Relaxed structures from a DFT study of rutile TiO2; (001) film clamped to the lattice of IrO2

They can include metastable forms, forms that only their symmetry keeps from distorting, and reference structures, such as a clean host or a free molecule. Many lattices were held, and may come from another functional. Learned potentials proposed many of the starting structures, and made any amorphous part.

A crystal, started in the rutile structure (TiO2), relaxed in PBEsol while clamped as a (001) film:
{"group": "P4_2/mnm", "cell": {"a": 4.472, "c": 2.995}, "sites": [["O", "4f", 0.196, 0.196, 0], ["Ti", "2b", 0, 0, 0.5]]}

A crystal, started in the rutile structure (TiO2), relaxed in r2SCAN+rVV10 while clamped as a (001) film:
{"group": "P4_2/mnm", "cell": {"a": 4.474, "c": 3.002}, "sites": [["O", "4f", 0.1961, 0.1961, 0], ["Ti", "2b", 0, 0, 0.5]]}

A crystal, started in the rutile structure (TiO2), relaxed in LDA while clamped as a (001) film:
{"group": "P4_2/mnm", "cell": {"a": 4.44, "c": 2.972}, "sites": [["O", "4f", 0.1962, 0.1962, 0], ["Ti", "2b", 0, 0, 0.5]]}
